Relaxed crystal structures

PtSnS2 (I4/mmm), relaxed in r2SCAN+rVV10:
{"group": "I4/mmm", "cell": {"a": 4.834, "c": 13.9}, "sites": [["Pt", "4e", 0, 0, 0.1014], ["Sn", "4e", 0, 0, 0.2999], ["S", "8g", 0, 0.5, 0.121]]}

PtSnS2 (C2/c), relaxed in r2SCAN+rVV10:
{"group": "C2/c", "cell": {"a": 11.558, "b": 4.896, "c": 6.295, "beta": 109.42}, "sites": [["Pt", "4c", 0.25, 0.25, 0], ["Sn", "4e", 0, 0.3119, 0.25], ["S", "8f", 0.1441, -0.0503, 0.1563]]}

PtSnS2 (Pmc21), no spin, relaxed in r2SCAN+rVV10:
{"group": "Pmc2_1", "cell": {"a": 3.773, "b": 6.177, "c": 20.974}, "sites": [["Pt", "2a", 0, 0.323, 0.074], ["Pt", "2a", 0, 0.318, 0.3135], ["S", "2a", 0, 0.6887, 0.3589], ["S", "2a", 0, 0.6747, 0.1227], ["Sn", "2a", 0, 0.9411, 0.2613], ["S", "2a", 0, 0.0097, 1.0068], ["Sn", "2b", 0.5, 0.1408, 0.9342], ["Pt", "2b", 0.5, 0.1891, 0.6849], ["S", "2b", 0.5, 0.8128, 0.637], ["S", "2b", 0.5, 0.7788, 0.8841], ["Sn", "2b", 0.5, 0.5652, 0.736], ["S", "2b", 0.5, 0.4626, 0.0134]]}

PtSnS2 (Pc), relaxed in r2SCAN+rVV10:
{"group": "Pc", "cell": {"a": 6.127, "b": 13.36, "c": 6.259, "beta": 88.92}, "sites": [["Pt", "2a", 0, 0.1185, 0], ["Pt", "2a", 0.5044, 0.1161, 0.5145], ["S", "2a", 0.8726, 0.1584, 0.6449], ["S", "2a", 0.3748, 0.1668, 0.8799], ["Sn", "2a", 0.6117, 0.0664, 0.1248], ["Sn", "2a", 0.1197, 0.0662, 0.3825], ["Sn", "2a", 0.6462, 0.317, 0.7742], ["S", "2a", 0.4315, 0.3036, 0.4412], ["S", "2a", 0.8922, 0.306, 0.0816], ["Pt", "2a", 0.661, 0.4286, 0.2706], ["S", "2a", 0.8761, 0.4446, 0.5816], ["S", "2a", 0.438, 0.4504, 0.9631]]}

PtSnS2 (Pc), relaxed in r2SCAN+rVV10:
{"group": "Pc", "cell": {"a": 6.1, "b": 13.216, "c": 6.322, "beta": 89.56}, "sites": [["Pt", "2a", 0, 0.121, 0], ["Pt", "2a", 0.5006, 0.1157, 0.5135], ["S", "2a", 0.8666, 0.1635, 0.6437], ["S", "2a", 0.388, 0.1697, 0.8767], ["Sn", "2a", 0.6115, 0.067, 0.1276], ["Sn", "2a", 0.1143, 0.0656, 0.3811], ["Pt", "2a", 0.645, 0.3083, 0.7662], ["S", "2a", 0.4118, 0.2996, 0.4621], ["S", "2a", 0.8949, 0.3025, 0.0535], ["Sn", "2a", 0.6571, 0.4223, 0.269], ["S", "2a", 0.8827, 0.4265, 0.613], ["S", "2a", 0.4255, 0.4306, 0.925]]}

PtSnS2 (Pc), relaxed in r2SCAN+rVV10:
{"group": "Pc", "cell": {"a": 6.103, "b": 40.008, "c": 6.196, "beta": 89.48}, "sites": [["Pt", "2a", 0, 0.0407, 0], ["Pt", "2a", 0.4988, 0.0405, 0.5141], ["S", "2a", 0.8786, 0.0571, 0.6284], ["S", "2a", 0.379, 0.057, 0.887], ["Sn", "2a", 0.6118, 0.0205, 0.1243], ["Sn", "2a", 0.1119, 0.0205, 0.3889], ["Pt", "2a", 0.0022, 0.1132, 0.4992], ["Pt", "2a", 0.5003, 0.1129, 0.0153], ["S", "2a", 0.8785, 0.0966, 0.1294], ["S", "2a", 0.3783, 0.0962, 0.3859], ["Sn", "2a", 0.6128, 0.1321, 0.6243], ["Sn", "2a", 0.114, 0.1328, 0.8884], ["Pt", "2a", -0.0036, 0.1937, 0.0022], ["Pt", "2a", 0.503, 0.1926, 0.5143], ["S", "2a", 0.8725, 0.2074, 0.642], ["S", "2a", 0.3739, 0.2092, 0.8827], ["Sn", "2a", 0.6106, 0.1744, 0.1254], ["Sn", "2a", 0.1167, 0.175, 0.3858], ["Sn", "2a", 0.642, 0.2592, 0.7781], ["S", "2a", 0.4271, 0.2556, 0.4399], ["S", "2a", 0.8923, 0.2559, 0.0877], ["Pt", "2a", 0.6605, 0.2977, 0.2743], ["S", "2a", 0.879, 0.3015, 0.5886], ["S", "2a", 0.432, 0.3036, 0.9641], ["Pt", "2a", 0.6617, 0.3432, 0.7746], ["S", "2a", 0.875, 0.34, 0.095], ["S", "2a", 0.4496, 0.3401, 0.4537], ["Sn", "2a", 0.6657, 0.3881, 0.2742], ["S", "2a", 0.8964, 0.3846, 0.6185], ["S", "2a", 0.4339, 0.3856, 0.9297], ["Sn", "2a", 0.6688, 0.4326, 0.7743], ["S", "2a", 0.8984, 0.4359, 0.1195], ["S", "2a", 0.4376, 0.4362, 0.4298], ["Pt", "2a", 0.6686, 0.4783, 0.2742], ["S", "2a", 0.8843, 0.4801, 0.5944], ["S", "2a", 0.4532, 0.4801, 0.954]]}

PtSnS2 (P1), relaxed in r2SCAN+rVV10:
{"group": "P1", "cell": {"a": 6.228, "b": 6.131, "c": 35.572, "alpha": 97.33, "beta": 85.55, "gamma": 91.23}, "sites": [["Pt", "1a", 0.977, 0.021, 0.0457], ["Pt", "1a", 0.4903, 0.5236, 0.0457], ["S", "1a", 0.5953, 0.9158, 0.0643], ["S", "1a", 0.853, 0.4137, 0.064], ["Sn", "1a", 0.1124, 0.6191, 0.0231], ["Sn", "1a", 0.3762, 0.1181, 0.0229], ["Pt", "1a", 0.4425, 0.0809, 0.1275], ["Pt", "1a", 0.9574, 0.5846, 0.1275], ["S", "1a", 0.0762, 0.9487, 0.1092], ["S", "1a", 0.334, 0.4479, 0.1092], ["Sn", "1a", 0.5602, 0.7119, 0.1505], ["Sn", "1a", 0.8223, 0.2144, 0.1502], ["Pt", "1a", 0.9009, 0.1518, 0.2193], ["Pt", "1a", 0.4217, 0.6474, 0.2206], ["S", "1a", 0.5233, 1.0445, 0.2373], ["S", "1a", 0.7802, 0.5364, 0.2381], ["Sn", "1a", 0.035, 0.7417, 0.1984], ["Sn", "1a", 0.3002, 0.2459, 0.1961], ["Pt", "1a", 0.5164, 0.9539, 0.9536], ["Pt", "1a", 0.0297, 0.4561, 0.9535], ["S", "1a", 0.1503, 0.8216, 0.9351], ["S", "1a", 0.4085, 0.3201, 0.9349], ["Sn", "1a", 0.6328, 0.5848, 0.9762], ["Sn", "1a", 0.8966, 0.0841, 0.9764], ["Pt", "1a", 0.0494, 0.8964, 0.8713], ["Pt", "1a", 0.5648, 0.3972, 0.8715], ["S", "1a", 0.6705, 0.7884, 0.8902], ["S", "1a", 0.927, 0.2864, 0.8901], ["Sn", "1a", 0.1859, 0.4946, 0.8495], ["Sn", "1a", 0.4497, -0.0091, 0.8495], ["Pt", "1a", 0.5866, 0.8329, 0.7796], ["Pt", "1a", 0.1042, 0.3397, 0.78], ["S", "1a", 0.2347, 0.6956, 0.7626], ["S", "1a", 0.4728, 0.1902, 0.7628], ["Sn", "1a", 0.7061, 0.4669, 0.8023], ["Sn", "1a", 0.9758, -0.0409, 0.8006], ["Pt", "1a", 0.3497, 0.1909, 0.299], ["S", "1a", 0.2657, 0.575, 0.2845], ["S", "1a", 0.0317, 1.0195, 0.2757], ["S", "1a", 0.6551, 0.3859, 0.3214], ["Sn", "1a", 0.8331, 0.0803, 0.3407], ["S", "1a", 0.1768, 0.2466, 0.3616], ["S", "1a", 0.4423, 0.8281, 0.3184], ["Pt", "1a", 0.2874, 0.9132, 0.3831], ["S", "1a", 0.6043, 0.1049, 0.4045], ["S", "1a", 0.9614, 0.7284, 0.3666], ["Pt", "1a", 0.77, 0.8114, 0.4275], ["S", "1a", 0.0941, 1.0128, 0.4429], ["S", "1a", 0.4525, 0.618, 0.4082], ["Sn", "1a", 0.2502, 0.7045, 0.4738], ["S", "1a", 0.6014, 0.9193, 0.489], ["S", "1a", 0.9096, 0.4994, 0.4507], ["Sn", "1a", 0.7322, 0.5965, 0.5184], ["S", "1a", 0.3811, 0.3845, 0.5041], ["S", "1a", 0.0687, 0.8066, 0.5409], ["Pt", "1a", 0.2105, 0.4994, 0.5654], ["S", "1a", 0.9004, 0.2889, 0.5468], ["S", "1a", 0.5183, 0.7121, 0.5829], ["Sn", "1a", 0.6901, 0.4068, 0.6114], ["S", "1a", 0.3543, 0.1994, 0.5895], ["S", "1a", 0.0428, 0.6006, 0.6276], ["Sn", "1a", 0.1455, 0.2501, 0.6557], ["S", "1a", 0.804, 0.0616, 0.6369], ["S", "1a", 0.5302, 0.5055, 0.6832], ["Pt", "1a", 0.6331, 0.1337, 0.6995], ["S", "1a", 0.7318, 0.7685, 0.7128], ["S", "1a", 0.9426, 0.3377, 0.7199], ["S", "1a", 0.3226, 0.9504, 0.6777]]}

PtSnS2 (P21/c), relaxed in r2SCAN+rVV10:
{"group": "P2_1/c", "cell": {"a": 8.851, "b": 8.334, "c": 12.385, "beta": 133.63}, "sites": [["Pt", "4e", 0.0014, 0.2215, 0.2444], ["Pt", "4e", 0.4841, 0.7459, 0.7392], ["Sn", "4e", 0.1896, 0.1127, 0.5065], ["Sn", "4e", 0.359, 0.1503, 0.8664], ["S", "4e", 0.0723, 0.0327, 0.8712], ["S", "4e", 0.0996, 0.6805, 0.9853], ["S", "4e", 0.3594, 0.6595, 0.3492], ["S", "4e", 0.4309, 0.0067, 0.3016]]}

PtSnS2 (Cmcm), relaxed in r2SCAN+rVV10:
{"group": "Cmcm", "cell": {"a": 8.416, "b": 7.068, "c": 5.747}, "sites": [["Pt", "4a", 0, 0, 0], ["Sn", "4c", 0, 0.4506, 0.25], ["S", "8g", 0.181, 0.1483, 0.25]]}

PtSnS2 (Pmn21), relaxed in r2SCAN+rVV10:
{"group": "Pmn2_1", "cell": {"a": 3.867, "b": 8.166, "c": 4.871}, "sites": [["Pt", "2a", 0, 0.1766, 0], ["Sn", "2a", 0, 0.7052, 0.1731], ["S", "2a", 0, 0.3987, 0.3042], ["S", "2a", 0, 0.9265, 0.7785]]}
